Relaxed crystal structures

Ba2FeWO6 (I4/mmm), relaxed in r2SCAN+U:
{"group": "I4/mmm", "cell": {"a": 5.84, "c": 7.996}, "sites": [["Ba", "4d", 0, 0.5, 0.25], ["Fe", "2a", 0, 0, 0], ["W", "2b", 0, 0, 0.5], ["O", "4e", 0, 0, 0.2579], ["O", "8h", 0.267, 0.267, 0]]}

LiFeInWO6 (P1), relaxed in r2SCAN+U:
{"group": "P1", "cell": {"a": 5.235, "b": 5.247, "c": 5.52, "alpha": 62.12, "beta": 62.53, "gamma": 60.12}, "sites": [["Li", "1a", 0, 0, 0], ["Fe", "1a", 0.4909, 0.4821, 0.5395], ["In", "1a", 0.7797, 0.7723, 0.6747], ["W", "1a", 0.2833, 0.2751, 0.1585], ["O", "1a", 0.0804, 0.6549, 0.8906], ["O", "1a", 0.2014, 0.5253, 0.3662], ["O", "1a", 0.3819, 0.074, 0.8882], ["O", "1a", 0.5433, 0.9176, 0.361], ["O", "1a", 0.6592, 0.3786, 0.8711], ["O", "1a", 0.927, 0.1791, 0.3624]]}

LiZnInWO6 (R3), no spin, relaxed in r2SCAN+U:
{"group": "R3", "cell": {"a": 5.219, "c": 13.896}, "sites": [["Li", "3a", 0, 0, 0], ["Zn", "3a", 0, 0, 0.4959], ["In", "3a", 0, 0, 0.7775], ["W", "3a", 0, 0, 0.2839], ["O", "9b", 0.007, 0.2936, 0.3701], ["O", "9b", 0.0326, 0.6851, 0.877]]}

Zn2FeWO6 (P1), relaxed in r2SCAN+U:
{"group": "P1", "cell": {"a": 5.173, "b": 5.198, "c": 5.505, "alpha": 91.31, "beta": 117.14, "gamma": 119.27}, "sites": [["Zn", "1a", 0, 0, 0], ["Zn", "1a", 0.0674, 0.534, 0.6098], ["Fe", "1a", 0.485, 0.2409, 0.7361], ["W", "1a", 0.4947, 0.748, 0.245], ["O", "1a", 0.0117, 0.6405, 0.9567], ["O", "1a", 0.3155, 0.3618, 0.9543], ["O", "1a", 0.3262, 0.4988, 0.4426], ["O", "1a", 0.5921, 0.9462, 0.9651], ["O", "1a", 0.6052, 0.113, 0.4529], ["O", "1a", 0.9393, 0.8259, 0.4437]]}

BaSrFeWO6 (C2), relaxed in r2SCAN+U:
{"group": "C2", "cell": {"a": 7.909, "b": 8.205, "c": 5.664, "beta": 134.15}, "sites": [["Ba", "2a", 0, 0, 0], ["Sr", "2a", 0, 0.4999, 0], ["Fe", "2b", 0, 0.7498, 0.5], ["W", "2b", 0, 0.2502, 0.5], ["O", "2b", 0, 0.0164, 0.5], ["O", "2b", 0, 0.4851, 0.5], ["O", "4c", 0.2144, 0.2578, 0.4443], ["O", "4c", 0.238, 0.7435, 0.0312]]}

Ra2FeWO6 (I4/mmm), relaxed in r2SCAN+U:
{"group": "I4/mmm", "cell": {"a": 5.954, "c": 8.045}, "sites": [["Ra", "4d", 0, 0.5, 0.25], ["Fe", "2a", 0, 0, 0], ["W", "2b", 0, 0, 0.5], ["O", "4e", 0, 0, 0.2575], ["O", "8h", 0.2708, 0.2708, 0]]}

KBaFeWO5F (Imm2), relaxed in r2SCAN+U:
{"group": "Imm2", "cell": {"a": 5.654, "b": 5.63, "c": 8.49}, "sites": [["K", "2b", 0, 0.5, 0.25], ["Ba", "2b", 0, 0.5, 0.7561], ["Fe", "2a", 0, 0, -0.0161], ["W", "2a", 0, 0, 0.5158], ["F", "2a", 0, 0, 0.2499], ["O", "2a", 0, 0, 0.7294], ["O", "8e", 0.2648, 0.2634, 0.9882]]}

KBaFeWO5F (C2), relaxed in r2SCAN+U:
{"group": "C2", "cell": {"a": 7.852, "b": 8.494, "c": 5.67, "beta": 134.18}, "sites": [["K", "2a", 0, 0, 0], ["Ba", "2a", 0, 0.502, 0], ["Fe", "2b", 0, 0.7329, 0.5], ["W", "2b", 0, 0.2639, 0.5], ["F", "2b", 0, -0.0022, 0.5], ["O", "2b", 0, 0.4769, 0.5], ["O", "4c", 0.2415, 0.2357, 0.5015], ["O", "4c", 0.2694, 0.7353, 0.0392]]}
